Relaxed structures from a DFT study of these cases:
- a single Ni adatom on monolayer WSe2
- a 2-atom Ni cluster on monolayer WSe2
- a 3-atom Ni cluster on monolayer WSe2
- a 4-atom Ni cluster on monolayer WSe2
- a 5-atom Ni cluster on monolayer WSe2
- a 6-atom Ni cluster on monolayer WSe2

They can include metastable forms and reference structures, such as a clean host or a free molecule. Learned potentials proposed many of the starting structures, and made any amorphous part.

A slab (Ni5Se32W16, net moment 4 μB), relaxed in r2SCAN+rVV10:
53
Lattice="13.1976 0 0 6.5988 11.4295 0 0 0 21.8" pbc="T T F"
Se 4.96 0.947 2.03
Se 1.654 0.952 1.993
Se 8.223 0.95 2.036
Se 11.55 0.958 1.979
Se 3.303 3.808 1.993
Se 6.601 3.807 1.998
Se 9.895 3.808 1.995
Se 13.197 3.811 1.994
Se 4.956 6.658 1.983
Se 8.25 6.666 1.996
Se 11.548 6.671 1.996
Se 14.844 6.663 1.98
Se 6.61 9.523 1.982
Se 9.902 9.525 1.998
Se 13.188 9.549 2.038
Se 16.506 9.521 1.995
W 9.915 0.001 3.644
W 16.497 5.72 3.65
W 4.972 8.558 3.646
W 14.857 8.555 3.646
W 19.792 11.426 3.648
W 6.582 0.01 3.709
W 1.649 2.858 3.656
W 4.954 2.873 3.668
W 8.244 2.879 3.674
W 11.547 2.855 3.657
W 6.597 5.712 3.66
W 9.899 5.713 3.658
W 13.199 5.716 3.658
W 8.25 8.573 3.66
W 11.526 8.563 3.674
W 9.887 11.417 3.667
Se 11.557 0.949 5.318
Se 1.631 0.952 5.317
Se 3.291 3.828 5.319
Se 6.596 3.82 5.341
Se 9.91 3.821 5.328
Se 13.198 3.809 5.318
Se 4.95 6.666 5.321
Se 8.247 6.668 5.321
Se 11.544 6.651 5.328
Se 14.855 6.661 5.32
Se 6.602 9.524 5.319
Se 9.888 9.521 5.34
Se 16.518 9.513 5.291
Se 4.84 1.016 5.394
Se 8.338 1 5.386
Se 13.2 9.422 5.384
Ni 6.554 0.024 6.366
Ni 16.205 9.678 7.551
Ni 8.458 0.249 7.744
Ni 13.902 9.687 7.741
Ni 15.24 10.236 9.475

A slab (Ni5Se32W16, net moment 2 μB), relaxed in r2SCAN+rVV10:
53
Lattice="13.1976 0 0 6.5988 11.4295 0 0 0 21.8" pbc="T T F"
Se 11.551 0.919 1.958
Se 1.647 0.954 1.977
Se 4.952 0.957 1.984
Se 8.249 0.969 2.006
Se 3.302 3.816 1.992
Se 6.595 3.806 2.012
Se 9.889 3.801 2.01
Se 13.213 3.831 2.004
Se 4.936 6.66 2.005
Se 8.234 6.665 1.996
Se 11.574 6.67 2.005
Se 14.838 6.659 2.033
Se 6.603 9.508 1.999
Se 9.872 9.531 1.966
Se 13.224 9.549 1.972
Se 16.492 9.517 2.003
W 3.296 0 3.642
W 11.572 2.803 3.617
W 9.889 5.734 3.644
W 11.55 8.638 3.613
W 6.598 11.423 3.649
W 6.595 0.01 3.659
W 9.91 0.004 3.657
W 4.932 2.844 3.662
W 1.67 2.851 3.651
W 8.231 2.854 3.667
W 3.298 5.7 3.682
W 6.593 5.717 3.669
W 13.208 5.71 3.694
W 4.947 8.567 3.666
W 8.254 8.563 3.67
W 14.836 8.582 3.674
Se 1.658 0.939 5.31
Se 4.94 0.947 5.322
Se 11.554 0.935 5.321
Se 3.29 3.794 5.34
Se 10.019 3.832 5.325
Se 4.947 6.674 5.337
Se 11.489 6.787 5.281
Se 6.602 9.525 5.324
Se 9.899 9.544 5.314
Se 13.184 9.541 5.324
Se 16.502 9.532 5.326
Se 8.253 0.893 5.386
Se 13.195 3.689 5.385
Se 6.51 3.848 5.379
Se 8.227 6.636 5.377
Se 14.905 6.705 5.413
Ni 8.3 2.957 6.342
Ni 13.128 5.689 6.378
Ni 9.276 5.247 6.989
Ni 11.367 4.207 7.169
Ni 11.158 6.434 7.614

A slab (Ni5Se32W16, net moment 2 μB), relaxed in r2SCAN+rVV10:
53
Lattice="13.1976 0 0 6.5988 11.4295 0 0 0 21.8" pbc="T T F"
Se 11.5 0.986 1.943
Se 1.641 0.965 1.989
Se 4.962 0.969 1.982
Se 8.233 0.965 1.987
Se 3.292 3.806 2.013
Se 6.611 3.832 2.002
Se 9.905 3.833 2.021
Se 13.216 3.807 2.029
Se 4.947 6.642 1.988
Se 11.561 6.642 2.017
Se 8.257 6.681 2.045
Se 14.838 6.653 2
Se 6.604 9.476 1.964
Se 9.901 9.499 2.015
Se 13.206 9.528 1.977
Se 16.486 9.52 1.968
W 3.327 0.004 3.632
W 9.888 0.005 3.635
W 14.847 8.57 3.648
W 18.129 8.551 3.631
W 19.712 11.4 3.572
W 11.553 2.848 3.671
W 1.66 2.867 3.683
W 4.966 2.868 3.659
W 8.249 2.863 3.668
W 6.591 5.724 3.684
W 9.91 5.728 3.702
W 13.213 5.707 3.694
W 16.49 5.725 3.667
W 8.234 8.586 3.687
W 11.597 8.555 3.654
W 13.197 11.427 3.653
Se 1.573 0.817 5.212
Se 8.249 0.946 5.317
Se 11.532 0.937 5.305
Se 6.612 3.812 5.339
Se 9.902 3.8 5.34
Se 4.937 6.684 5.333
Se 14.858 6.68 5.341
Se 13.227 9.528 5.327
Se 16.489 9.525 5.298
Se 6.48 9.574 5.346
Se 10.015 9.562 5.337
Se 4.945 0.99 5.353
Se 3.385 3.85 5.39
Se 13.178 3.804 5.417
Se 8.245 6.647 5.415
Se 11.569 6.675 5.355
Ni 1.77 2.663 6.408
Ni 8.262 8.738 6.394
Ni 3.67 1.186 7.35
Ni 1.578 0.327 7.418
Ni 9.871 10.337 7.503

A slab (Ni5Se32W16, net moment 2 μB), relaxed in r2SCAN+rVV10:
53
Lattice="13.1976 0 0 6.5988 11.4295 0 0 0 21.8" pbc="T T F"
Se 1.655 0.94 1.985
Se 11.544 0.94 1.984
Se 4.936 0.958 1.968
Se 8.255 0.952 1.97
Se 3.298 3.821 1.975
Se 6.598 3.819 1.977
Se 9.897 3.816 1.97
Se 13.198 3.805 1.96
Se 4.946 6.665 1.991
Se 8.249 6.669 1.987
Se 11.544 6.693 2.026
Se 14.853 6.69 2.023
Se 6.603 9.513 1.994
Se 9.921 9.511 2.033
Se 16.484 9.513 2.019
Se 13.189 9.504 2.072
W 6.588 0.063 3.643
W 4.945 2.86 3.639
W 8.251 2.857 3.636
W 11.549 2.858 3.634
W 14.846 2.859 3.635
W 13.199 5.687 3.637
W 3.313 0.014 3.662
W 9.89 0.007 3.661
W 3.314 5.707 3.665
W 6.599 5.718 3.656
W 9.88 5.705 3.654
W 4.954 8.557 3.663
W 8.246 8.557 3.666
W 11.523 8.556 3.728
W 14.874 8.565 3.702
W 6.599 11.423 3.652
Se 1.643 0.967 5.309
Se 4.944 0.986 5.327
Se 8.25 0.979 5.318
Se 11.553 0.967 5.309
Se 3.305 3.794 5.31
Se 6.6 3.808 5.304
Se 9.892 3.794 5.306
Se 13.198 3.784 5.305
Se 4.956 6.659 5.333
Se 8.246 6.655 5.333
Se 6.599 9.522 5.322
Se 11.566 6.543 5.39
Se 14.83 6.555 5.399
Se 9.798 9.582 5.406
Se 16.596 9.575 5.393
Se 13.205 9.666 5.376
Ni 11.518 8.566 6.449
Ni 14.874 8.563 6.38
Ni 13.196 7.043 7.236
Ni 13.196 9.314 7.916
Ni 11.665 7.903 8.68

A slab (Ni5Se32W16, net moment 2 μB), relaxed in r2SCAN+rVV10:
53
Lattice="13.1976 0 0 6.5988 11.4295 0 0 0 21.8" pbc="T T F"
Se 1.673 0.94 2.032
Se 4.927 0.943 2.024
Se 8.255 0.956 1.96
Se 11.561 0.955 1.987
Se 3.297 3.809 1.99
Se 6.594 3.807 1.97
Se 9.909 3.82 1.986
Se 13.21 3.814 1.996
Se 4.94 6.662 1.979
Se 8.253 6.661 1.97
Se 11.552 6.685 2.02
Se 14.848 6.67 1.996
Se 6.586 9.533 1.967
Se 13.181 9.509 2.024
Se 16.486 9.52 1.976
Se 9.912 9.542 2.07
W 6.624 0.014 3.636
W 9.896 0 3.636
W 8.248 2.856 3.634
W 6.599 5.711 3.636
W 8.187 8.55 3.64
W 18.141 8.573 3.638
W 3.301 0.028 3.724
W 1.661 2.867 3.668
W 4.949 2.877 3.653
W 11.554 2.861 3.654
W 3.297 5.711 3.659
W 9.888 5.718 3.662
W 13.212 5.717 3.665
W 11.565 8.553 3.702
W 14.861 8.563 3.666
W 6.593 11.41 3.661
Se 11.534 0.95 5.308
Se 8.271 0.966 5.304
Se 3.31 3.813 5.335
Se 6.609 3.823 5.305
Se 9.889 3.799 5.308
Se 13.201 3.812 5.323
Se 4.952 6.667 5.303
Se 8.226 6.654 5.316
Se 14.857 6.666 5.333
Se 6.567 9.512 5.324
Se 16.514 9.527 5.31
Se 1.552 1.01 5.403
Se 5.065 0.999 5.385
Se 11.553 6.559 5.395
Se 9.778 9.448 5.372
Se 13.284 9.599 5.397
Ni 3.292 0.023 6.447
Ni 11.568 8.56 6.381
Ni 12.039 10.762 7.259
Ni 10.07 9.628 7.918
Ni 3.915 0.239 8.676

A slab (Ni5Se32W16), relaxed in r2SCAN+rVV10:
53
Lattice="13.1976 0 0 6.5988 11.4295 0 0 0 21.8" pbc="T T F"
Se 1.633 0.962 1.781
Se 4.985 0.954 1.789
Se 9.915 9.493 1.789
Se 11.536 0.94 1.918
Se 3.31 3.823 1.863
Se 6.599 3.808 1.872
Se 9.9 3.809 1.902
Se 13.203 3.826 1.918
Se 4.943 6.671 1.906
Se 8.25 6.667 1.872
Se 14.841 6.694 1.934
Se 6.592 9.508 1.863
Se 16.471 9.516 1.934
Se 8.19 0.909 1.984
Se 11.556 6.739 1.984
Se 13.139 9.558 2.064
W 9.918 11.418 3.367
W 1.694 2.82 3.523
W 4.939 2.803 3.502
W 6.602 5.713 3.55
W 8.29 8.608 3.502
W 6.654 11.41 3.523
W 8.232 2.878 3.568
W 11.55 2.856 3.573
W 3.303 5.705 3.571
W 9.872 5.719 3.568
W 13.231 5.723 3.6
W 4.959 8.574 3.571
W 14.869 8.559 3.64
W 16.506 11.396 3.6
W 6.439 0.092 3.661
W 11.388 8.664 3.661
Se 1.805 0.863 5.187
Se 11.611 0.935 5.217
Se 3.34 3.739 5.202
Se 6.553 3.782 5.201
Se 9.892 3.813 5.233
Se 13.244 3.764 5.217
Se 4.966 6.657 5.226
Se 8.249 6.72 5.201
Se 6.681 9.524 5.202
Ni 4.569 0.946 5.324
Se 8.293 1.016 5.256
Se 11.515 6.597 5.256
Se 14.875 6.634 5.282
Se 16.539 9.517 5.282
Ni 9.713 9.857 5.324
Se 13.21 9.518 5.376
Ni 6.493 0.176 6.366
Ni 11.343 8.576 6.366
Ni 11.064 10.756 7.267
Se 5.081 1.421 7.606
Se 9.559 9.176 7.606

A slab (Ni5Se32W16, net moment 2 μB), relaxed in PBEsol:
53
Lattice="13.0828 0 0 6.5414 11.33 0 0 0 21.6103" pbc="T T F"
Se 1.632 0.945 1.937
Se 4.911 0.948 1.945
Se 11.45 0.907 1.915
Se 8.157 6.613 1.949
Se 9.787 9.448 1.928
Se 13.109 9.466 1.936
Se 8.176 0.961 1.969
Se 3.276 3.782 1.952
Se 6.541 3.77 1.973
Se 9.802 3.767 1.97
Se 13.103 3.802 1.962
Se 4.89 6.603 1.962
Se 11.479 6.613 1.967
Se 14.707 6.6 1.996
Se 6.545 9.425 1.96
Se 16.346 9.434 1.963
W 3.268 0.001 3.61
W 6.537 0.01 3.631
W 9.824 0.005 3.625
W 1.657 2.827 3.619
W 4.892 2.82 3.632
W 8.16 2.828 3.643
W 11.478 2.778 3.581
W 6.533 5.669 3.633
W 9.802 5.692 3.605
W 4.904 8.492 3.634
W 8.183 8.489 3.639
W 14.706 8.507 3.645
W 11.45 8.56 3.585
W 6.539 11.325 3.617
W 3.271 5.648 3.65
W 13.091 5.657 3.666
Se 1.643 0.931 5.287
Se 4.896 0.939 5.301
Se 11.452 0.93 5.297
Se 3.261 3.76 5.317
Se 9.935 3.81 5.276
Se 4.905 6.616 5.312
Se 8.153 6.575 5.347
Se 11.376 6.724 5.269
Se 6.544 9.444 5.299
Se 16.36 9.45 5.303
Se 9.813 9.463 5.292
Se 13.068 9.456 5.304
Se 8.183 0.88 5.363
Se 13.077 3.648 5.363
Se 6.453 3.821 5.356
Se 14.782 6.649 5.387
Ni 8.239 2.932 6.334
Ni 13.009 5.639 6.366
Ni 9.136 5.204 6.956
Ni 11.226 4.191 7.117
Ni 11.015 6.436 7.503

A slab (Ni5Se32W16, net moment 2 μB), relaxed in rev-vdW-DF2:
53
Lattice="13.2181 0 0 6.609 11.4472 0 0 0 21.8338" pbc="T T F"
Se 11.566 0.919 1.947
Se 1.65 0.951 1.959
Se 4.964 0.957 1.973
Se 8.263 0.974 2.004
Se 3.315 3.824 1.975
Se 6.613 3.809 2.005
Se 9.906 3.807 2.003
Se 13.236 3.837 1.989
Se 4.939 6.673 1.991
Se 8.244 6.678 1.981
Se 11.592 6.681 1.998
Se 14.856 6.668 2.027
Se 6.609 9.523 1.987
Se 9.891 9.545 1.954
Se 16.512 9.532 1.996
Se 13.244 9.563 1.967
W 3.303 0 3.644
W 11.596 2.807 3.623
W 1.681 2.852 3.646
W 11.567 8.649 3.623
W 6.605 0.011 3.67
W 9.925 0.004 3.667
W 4.942 2.849 3.666
W 8.251 2.862 3.687
W 3.303 5.707 3.687
W 6.597 5.728 3.67
W 9.902 5.747 3.65
W 13.222 5.713 3.704
W 4.952 8.58 3.672
W 8.267 8.58 3.671
W 14.856 8.593 3.686
W 6.607 11.442 3.652
Se 1.662 0.941 5.328
Se 4.945 0.95 5.345
Se 11.573 0.937 5.344
Se 10.048 3.854 5.344
Se 11.495 6.794 5.314
Se 6.612 9.542 5.344
Se 9.912 9.562 5.336
Se 8.268 0.895 5.412
Se 13.228 3.682 5.39
Se 3.296 3.798 5.359
Se 6.519 3.859 5.401
Se 4.952 6.684 5.359
Se 8.232 6.651 5.388
Se 14.922 6.708 5.435
Se 16.527 9.545 5.352
Se 13.203 9.555 5.353
Ni 8.327 2.977 6.409
Ni 13.114 5.673 6.441
Ni 9.211 5.29 7.056
Ni 11.281 4.253 7.276
Ni 11.122 6.526 7.606

A slab (Ni5Se32W16, net moment 2 μB), relaxed in PBEsol:
53
Lattice="13.0828 0 0 6.5414 11.33 0 0 0 21.6103" pbc="T T F"
Se 1.643 0.931 1.942
Se 4.894 0.949 1.924
Se 8.18 0.94 1.93
Se 11.443 0.931 1.939
Se 3.27 3.791 1.934
Se 6.54 3.787 1.935
Se 9.811 3.784 1.925
Se 13.084 3.773 1.913
Se 4.9 6.606 1.949
Se 8.177 6.61 1.944
Se 6.547 9.429 1.949
Se 11.444 6.641 1.99
Se 14.721 6.638 1.989
Se 9.841 9.424 1.997
Se 13.074 9.417 2.046
Se 16.335 9.427 1.983
W 3.288 0.016 3.628
W 9.806 0.009 3.627
W 6.524 0.063 3.616
W 4.903 2.834 3.604
W 8.179 2.833 3.6
W 11.449 2.834 3.596
W 14.716 2.835 3.599
W 13.083 5.635 3.605
W 3.284 5.66 3.635
W 6.541 5.669 3.622
W 9.793 5.654 3.621
W 4.915 8.48 3.627
W 8.174 8.479 3.633
W 6.541 11.324 3.615
W 11.426 8.482 3.709
W 14.746 8.489 3.686
Se 1.628 0.961 5.281
Se 4.897 0.981 5.307
Se 8.178 0.973 5.293
Se 11.455 0.963 5.282
Se 13.082 3.748 5.279
Se 3.276 3.759 5.283
Se 6.542 3.775 5.276
Se 9.806 3.758 5.278
Se 4.912 6.602 5.309
Se 8.174 6.596 5.308
Se 6.543 9.44 5.295
Se 11.467 6.467 5.37
Se 14.691 6.483 5.384
Se 9.695 9.507 5.382
Se 16.475 9.502 5.367
Se 13.096 9.594 5.367
Ni 11.409 8.49 6.418
Ni 14.774 8.491 6.362
Ni 13.082 7.003 7.202
Ni 13.101 9.277 7.854
Ni 11.588 7.884 8.646

A slab (Ni5Se32W16, net moment 2 μB), relaxed in rev-vdW-DF2:
53
Lattice="13.2181 0 0 6.609 11.4472 0 0 0 21.8338" pbc="T T F"
Se 13.219 3.81 1.946
Se 1.657 0.942 1.975
Se 11.563 0.941 1.972
Se 4.944 0.961 1.952
Se 8.266 0.952 1.958
Se 3.303 3.829 1.965
Se 6.607 3.826 1.966
Se 9.913 3.821 1.955
Se 4.953 6.675 1.98
Se 8.258 6.68 1.973
Se 11.561 6.707 2.015
Se 14.876 6.704 2.018
Se 6.614 9.528 1.982
Se 9.94 9.523 2.026
Se 16.507 9.525 2.013
Se 13.211 9.516 2.07
W 6.591 0.065 3.648
W 4.953 2.863 3.643
W 8.264 2.862 3.639
W 11.567 2.864 3.637
W 14.868 2.864 3.641
W 13.217 5.693 3.642
W 3.322 0.017 3.666
W 9.906 0.009 3.665
W 3.32 5.718 3.673
W 6.609 5.728 3.661
W 9.893 5.712 3.654
W 4.965 8.568 3.668
W 8.259 8.567 3.672
W 11.545 8.569 3.742
W 14.898 8.577 3.721
W 6.609 11.441 3.658
Se 1.648 0.969 5.33
Se 8.26 0.982 5.338
Se 11.571 0.972 5.33
Se 3.311 3.799 5.332
Se 6.61 3.813 5.324
Se 9.906 3.8 5.325
Se 13.216 3.789 5.327
Se 6.611 9.535 5.344
Se 4.95 0.989 5.352
Se 11.581 6.543 5.407
Se 14.845 6.558 5.424
Se 4.963 6.67 5.357
Se 8.261 6.663 5.354
Se 9.808 9.6 5.426
Se 16.636 9.597 5.415
Se 13.231 9.686 5.401
Ni 14.92 8.579 6.44
Ni 11.539 8.576 6.497
Ni 13.222 7.083 7.312
Ni 13.236 9.387 7.963
Ni 11.697 7.977 8.754

A slab (Ni6Se32W16, net moment 4 μB), relaxed in r2SCAN+rVV10:
54
Lattice="13.1976 0 0 6.5988 11.4295 0 0 0 21.8" pbc="T T F"
Se 4.958 0.935 2.007
Se 1.666 0.952 1.98
Se 8.237 0.953 1.995
Se 11.543 0.965 1.966
Se 3.3 3.794 1.966
Se 6.602 3.796 1.976
Se 9.894 3.822 1.993
Se 13.196 3.819 1.982
Se 4.947 6.662 1.988
Se 8.262 6.675 2.002
Se 11.543 6.677 2.011
Se 14.829 6.698 2.021
Se 6.607 9.525 1.992
Se 9.912 9.518 2.015
Se 16.476 9.517 2.033
Se 13.21 9.512 2.052
W 9.902 0.038 3.649
W 13.195 0.025 3.63
W 1.651 2.856 3.644
W 4.949 2.856 3.649
W 11.548 2.86 3.643
W 3.283 5.686 3.629
W 6.61 5.692 3.637
W 6.609 0.006 3.686
W 8.245 2.858 3.657
W 9.902 5.712 3.672
W 13.176 5.706 3.666
W 4.965 8.568 3.656
W 8.251 8.579 3.672
W 11.544 8.558 3.696
W 14.841 8.571 3.717
W 9.896 11.427 3.669
Se 1.64 0.961 5.314
Se 4.943 0.968 5.328
Se 8.259 0.968 5.338
Se 11.56 0.974 5.314
Se 3.299 3.796 5.312
Se 6.598 3.806 5.321
Se 9.9 3.801 5.322
Se 13.192 3.793 5.315
Se 4.941 6.615 5.275
Se 8.223 6.661 5.332
Se 9.886 9.528 5.347
Se 6.604 9.564 5.321
Se 14.854 6.555 5.378
Se 11.545 6.652 5.353
Se 13.131 9.568 5.427
Se 16.598 9.607 5.359
Ni 14.898 8.569 6.387
Ni 4.949 7.069 7.474
Ni 7.265 7.089 7.502
Ni 6.132 9.07 7.47
Ni 16.969 8.948 7.64
Ni 15.86 6.881 7.742

A slab (Ni6Se32W16, net moment 2 μB), relaxed in r2SCAN+rVV10:
54
Lattice="13.1976 0 0 6.5988 11.4295 0 0 0 21.8" pbc="T T F"
Se 14.836 6.622 1.95
Se 13.144 9.561 1.942
Se 1.663 0.986 2.002
Se 4.956 0.984 2.024
Se 8.264 0.953 2.03
Se 11.54 0.952 2.017
Se 3.308 3.817 2.043
Se 6.616 3.783 2.04
Se 9.893 3.789 2.011
Se 13.192 3.778 2
Se 4.97 6.627 2.008
Se 8.254 6.661 2
Se 11.53 6.657 1.974
Se 9.886 9.54 1.983
Se 16.477 9.547 1.962
Se 6.64 9.561 1.958
W 13.178 5.692 3.631
W 14.764 8.545 3.564
W 4.988 8.605 3.581
W 11.534 8.576 3.634
W 0.019 0.014 3.658
W 3.298 0.008 3.663
W 9.906 -0.001 3.676
W 8.276 2.844 3.705
W 4.95 2.869 3.715
W 11.538 2.858 3.682
W 14.842 2.87 3.693
W 6.656 5.683 3.667
W 9.901 5.698 3.659
W 16.459 5.729 3.668
W 8.249 8.583 3.653
W 13.199 11.422 3.671
Se 4.997 6.76 5.249
Se 16.439 9.372 5.203
Se 4.945 0.932 5.342
Se 1.663 0.956 5.34
Se 13.185 3.826 5.339
Se 11.547 6.668 5.3
Se 14.724 6.728 5.338
Se 9.904 9.53 5.316
Se 13.184 9.509 5.299
Se 6.588 9.561 5.336
Se 8.237 0.925 5.412
Se 11.622 0.968 5.395
Se 6.618 3.73 5.417
Se 3.292 3.827 5.413
Se 9.911 3.818 5.359
Se 8.337 6.713 5.382
Ni 6.579 5.75 6.398
Ni 16.518 5.987 6.435
Ni 16.614 11.184 6.417
Ni 18.467 9.622 7.244
Ni 16.406 8.65 7.354
Ni 5.144 7.375 7.483

A slab (Ni6Se32W16, net moment 4 μB), relaxed in r2SCAN+rVV10:
54
Lattice="13.1976 0 0 6.5988 11.4295 0 0 0 21.8" pbc="T T F"
Se 1.644 0.942 2.037
Se 4.929 0.945 2.01
Se 8.224 0.961 1.983
Se 11.579 0.95 2.024
Se 3.29 3.801 2.012
Se 6.59 3.806 1.996
Se 9.89 3.814 1.97
Se 13.22 3.817 1.987
Se 4.946 6.661 1.988
Se 8.249 6.67 1.982
Se 11.552 6.669 1.992
Se 14.851 6.675 2
Se 6.611 9.537 2.011
Se 9.902 9.538 2.001
Se 13.205 9.525 1.997
Se 16.498 9.507 2.001
W 9.866 0 3.629
W 11.549 2.911 3.638
W 9.894 5.711 3.645
W 4.946 2.853 3.669
W 8.247 2.865 3.654
W 14.835 2.859 3.684
W 6.599 5.715 3.653
W 13.203 5.716 3.658
W 16.495 5.716 3.663
W 4.962 8.557 3.652
W 8.267 8.563 3.657
W 11.552 8.574 3.657
W 14.838 8.569 3.676
W 6.622 11.409 3.703
W 9.895 11.419 3.691
W 13.186 11.425 3.663
Se 4.957 0.953 5.34
Se 8.239 0.952 5.316
Se 11.473 1.027 5.285
Se 3.304 3.818 5.333
Se 6.6 3.816 5.323
Se 9.895 3.825 5.32
Se 13.189 3.826 5.335
Se 4.951 6.656 5.323
Se 8.257 6.652 5.317
Se 11.545 6.668 5.314
Se 14.845 6.663 5.333
Se 9.907 9.505 5.339
Se 13.191 9.522 5.336
Se 16.516 9.535 5.312
Se 1.698 0.981 5.42
Se 6.615 9.416 5.373
Ni 19.73 11.389 6.418
Ni 11.125 0.867 7.498
Ni 16.821 10.202 7.484
Ni 8.825 0.641 7.561
Ni 18.882 10.598 8.526
Ni 10.15 0.024 9.35

A slab (Ni6Se32W16, net moment 4 μB), relaxed in r2SCAN+rVV10:
54
Lattice="13.1976 0 0 6.5988 11.4295 0 0 0 21.8" pbc="T T F"
Se 4.964 0.932 2.013
Se 1.671 0.952 1.974
Se 8.227 0.958 1.997
Se 11.542 0.969 1.956
Se 3.306 3.79 1.966
Se 6.6 3.805 1.99
Se 9.886 3.824 1.995
Se 13.195 3.816 1.974
Se 4.95 6.658 1.989
Se 8.25 6.669 2.014
Se 11.532 6.68 2.011
Se 14.828 6.693 2.004
Se 6.616 9.527 1.982
Se 9.917 9.515 2.017
Se 16.473 9.519 2.031
Se 13.211 9.511 2.053
W 9.903 0.049 3.643
W 13.198 0.03 3.622
W 1.652 2.856 3.638
W 11.547 2.86 3.64
W 16.476 5.69 3.623
W 4.974 8.57 3.644
W 4.95 2.855 3.656
W 8.243 2.861 3.667
W 6.599 5.699 3.661
W 9.898 5.71 3.679
W 13.178 5.707 3.653
W 8.254 8.579 3.673
W 11.551 8.56 3.702
W 14.84 8.555 3.716
W 9.897 11.426 3.669
W 13.212 11.427 3.695
Se 1.639 0.963 5.312
Se 4.942 0.961 5.335
Se 8.264 0.966 5.343
Se 11.563 0.974 5.31
Se 3.294 3.799 5.31
Se 6.592 3.805 5.334
Se 9.905 3.799 5.328
Se 13.194 3.796 5.307
Se 4.914 6.642 5.291
Se 8.221 6.666 5.344
Se 6.606 9.571 5.31
Se 16.595 9.608 5.33
Se 14.843 6.545 5.368
Se 11.552 6.647 5.352
Se 9.89 9.529 5.351
Se 13.161 9.546 5.436
Ni 14.947 8.514 6.425
Ni 7.099 7.011 7.47
Ni 4.757 7.21 7.512
Ni 6.164 9.095 7.453
Ni 17.031 9.249 7.573
Ni 15.838 7.497 8.377

A slab (Ni6Se32W16, net moment 4 μB), relaxed in r2SCAN+rVV10:
54
Lattice="13.1976 0 0 6.5988 11.4295 0 0 0 21.8" pbc="T T F"
Se 1.645 0.934 2.009
Se 11.566 0.93 2.022
Se 4.946 0.954 1.982
Se 8.236 0.958 1.966
Se 3.308 3.816 1.985
Se 6.595 3.82 1.995
Se 9.881 3.827 1.982
Se 13.211 3.816 1.997
Se 4.954 6.679 2.011
Se 8.243 6.685 2.008
Se 11.55 6.667 1.997
Se 14.844 6.662 1.998
Se 6.603 9.538 2.035
Se 9.895 9.512 2
Se 13.195 9.515 1.993
Se 16.499 9.498 1.984
W 6.599 0.003 3.643
W 1.67 2.852 3.647
W 11.533 2.884 3.631
W 16.451 11.4 3.633
W 4.949 2.858 3.656
W 8.242 2.854 3.652
W 6.601 5.719 3.672
W 9.896 5.727 3.662
W 13.196 5.722 3.673
W 16.495 5.715 3.663
W 8.256 8.581 3.686
W 11.549 8.567 3.666
W 14.849 8.565 3.662
W 18.14 8.582 3.683
W 6.627 11.421 3.704
W 9.915 11.416 3.656
Se 8.235 0.946 5.317
Se 4.964 0.95 5.318
Se 11.442 0.978 5.288
Se 3.307 3.814 5.324
Se 6.598 3.804 5.326
Se 9.893 3.819 5.318
Se 13.202 3.787 5.313
Se 4.944 6.662 5.336
Se 8.252 6.665 5.341
Se 11.549 6.668 5.339
Se 14.848 6.668 5.334
Se 9.913 9.528 5.342
Se 13.199 9.529 5.319
Se 16.48 9.527 5.336
Se 1.751 0.996 5.377
Se 6.6 9.472 5.422
Ni 13.199 0.09 6.43
Ni 11.384 1.351 7.504
Ni 12.779 3.153 7.478
Ni 10.466 3.479 7.553
Ni 13.409 1.164 8.563
Ni 11.633 2.628 9.346

A slab (Ni6Se32W16, net moment 6 μB), relaxed in r2SCAN+rVV10:
54
Lattice="13.1976 0 0 6.5988 11.4295 0 0 0 21.8" pbc="T T F"
Se 1.646 0.963 2.007
Se 4.949 0.953 1.969
Se 8.249 0.953 1.969
Se 11.552 0.963 2.007
Se 3.289 3.808 2.007
Se 6.599 3.808 1.975
Se 9.909 3.808 2.007
Se 4.939 6.662 1.99
Se 8.258 6.662 1.99
Se 11.555 6.659 2.007
Se 14.84 6.659 2.007
Se 6.599 9.536 1.99
Se 9.899 9.525 1.975
Se 13.198 9.524 1.969
Se 16.496 9.525 1.975
Se 13.197 3.81 2.086
W 3.315 -0.001 3.642
W 6.599 0 3.638
W 9.883 -0.001 3.643
W 4.957 2.845 3.643
W 8.24 2.845 3.643
W 6.599 5.71 3.648
W 8.253 8.575 3.648
W 11.555 8.586 3.642
W 14.841 8.586 3.643
W 18.142 8.575 3.648
W 13.198 0.002 3.672
W 1.701 2.828 3.698
W 11.497 2.828 3.699
W 9.9 5.714 3.672
W 16.495 5.713 3.672
W 13.197 5.774 3.698
Se 4.961 0.946 5.312
Se 8.237 0.946 5.312
Se 6.599 3.802 5.308
Se 13.198 3.81 5.321
Se 4.966 6.677 5.318
Se 8.232 6.677 5.318
Se 6.599 9.505 5.318
Se 9.905 9.529 5.308
Se 13.198 9.538 5.312
Se 16.49 9.529 5.308
Se 1.673 0.86 5.381
Se 11.525 0.859 5.382
Se 3.391 3.836 5.382
Se 9.806 3.836 5.382
Se 11.479 6.734 5.381
Se 14.916 6.734 5.382
Ni 11.554 2.861 6.541
Ni 14.841 2.862 6.542
Ni 13.198 5.707 6.542
Ni 13.197 2.451 8.156
Ni 12.02 4.489 8.156
Ni 14.375 4.489 8.157
